Relaxed structures: Al0.1875Ga0.8125As/Al0.6875Ga0.3125As on GaAs(110)

Each layer is strained to the substrate's lattice, and an alloy is one quasirandom cell.

A superlattice of the two layers (Al28As64Ga36), relaxed in r2SCAN:
128
Lattice="7.9917 0 0 0 11.302 0 0 0 32.028" pbc="T T T"
Al 0 0 0.994
As 1.997 4.239 0.997
As 5.995 4.239 0.997
Al 3.996 5.648 1
Al 0 5.65 1.002
As 1.996 9.888 0.999
As 5.996 9.888 0.997
Ga 3.996 11.297 0.998
As 0 1.411 2.995
As 3.996 1.411 2.998
Ga 1.998 2.826 3.002
Ga 5.994 2.826 3.002
As 0 7.065 2.997
As 3.996 7.063 2.996
Ga 2 8.478 3.002
Ga 5.992 8.478 3.002
Ga 0 0.005 4.997
Ga 3.996 0.001 4.997
As 1.999 4.241 4.998
As 5.993 4.241 4.998
Ga 0 5.656 4.997
Ga 3.996 5.657 4.997
As 1.998 9.893 4.997
As 5.994 9.893 4.997
As 0 1.412 6.998
As 3.996 1.412 6.996
Ga 1.998 2.826 6.994
Ga 5.994 2.826 6.994
As 0 7.063 7
As 3.996 7.062 6.999
Ga 1.999 8.478 6.993
Ga 5.992 8.478 6.993
Al 0 0.001 8.998
As 1.998 4.24 8.997
As 5.994 4.24 8.997
Al 0 5.647 8.998
Al 3.996 5.647 8.998
As 1.996 9.889 8.996
As 5.996 9.889 8.996
Ga 3.996 11.298 8.995
As 0 1.412 10.996
As 3.996 1.411 10.995
Ga 1.998 2.826 10.999
Ga 5.993 2.826 10.999
As 0 7.064 10.994
As 3.996 7.062 10.996
Ga 2 8.479 11
Ga 5.992 8.479 11
Ga 0 0.006 12.998
Ga 3.996 0.003 12.995
As 1.999 4.241 12.996
As 5.993 4.242 12.996
Ga 0 5.657 12.996
Ga 3.996 5.657 12.998
As 1.998 9.893 12.997
As 5.994 9.893 12.997
As 0 1.411 15.002
As 3.996 1.41 14.999
Ga 1.998 2.827 14.994
Ga 5.994 2.827 14.992
As 0 7.062 14.999
As 3.996 7.062 15.001
Ga 1.998 8.478 14.993
Ga 5.994 8.478 14.994
As 1.997 4.238 17.002
As 5.995 4.236 17.001
Al 3.998 5.647 17.001
Al 7.99 5.65 16.998
As 1.999 9.889 17.002
As 5.993 9.891 16.999
Al 0.001 11.299 17.003
Al 3.995 11.301 17.002
As 0 1.413 19.004
As 3.996 1.41 19.004
Al 1.999 2.825 19.005
Al 5.992 2.825 19.005
As 0.002 7.059 19.002
As 3.993 7.062 19.001
Al 1.995 8.478 19.004
Ga 5.995 8.475 19.003
Al 3.994 0.005 21.01
As 1.995 4.238 21.008
As 5.997 4.236 21.008
Ga 3.997 5.654 21.007
Al 7.99 5.657 21.007
As 2.001 9.889 21.005
As 5.99 9.889 21.007
Ga 0 11.299 21.009
As -0.001 1.413 23.013
As 3.997 1.412 23.014
Al 1.999 2.826 23.011
Al 5.993 2.826 23.011
As 0 7.059 23.012
As 3.996 7.061 23.013
Ga 1.997 8.478 23.008
Ga 5.996 8.477 23.008
As 1.997 4.237 25.016
As 5.996 4.235 25.015
Al 3.998 5.648 25.016
Al 7.99 5.653 25.016
As 1.999 9.888 25.017
As 5.993 9.89 25.013
Al 0.001 11.298 25.013
Al 3.995 11.301 25.014
As 0 1.412 27.016
As 3.996 1.409 27.019
Al 1.999 2.826 27.02
Al 5.992 2.825 27.02
As 0.002 7.06 27.018
As 3.992 7.063 27.015
Al 1.995 8.477 27.019
Ga 5.995 8.475 27.017
Al 3.994 0.002 29.025
As 1.995 4.237 29.023
As 5.996 4.235 29.024
Ga 3.997 5.654 29.02
Al 7.99 5.656 29.022
As 2.001 9.888 29.019
As 5.99 9.889 29.02
Ga 0 11.297 29.022
As 0 1.414 31.023
As 3.997 1.412 31.024
Al 2 2.824 31.025
Al 5.992 2.824 31.026
As 0 7.059 31.027
As 3.996 7.061 31.026
Ga 1.998 8.478 31.023
Ga 5.995 8.477 31.021
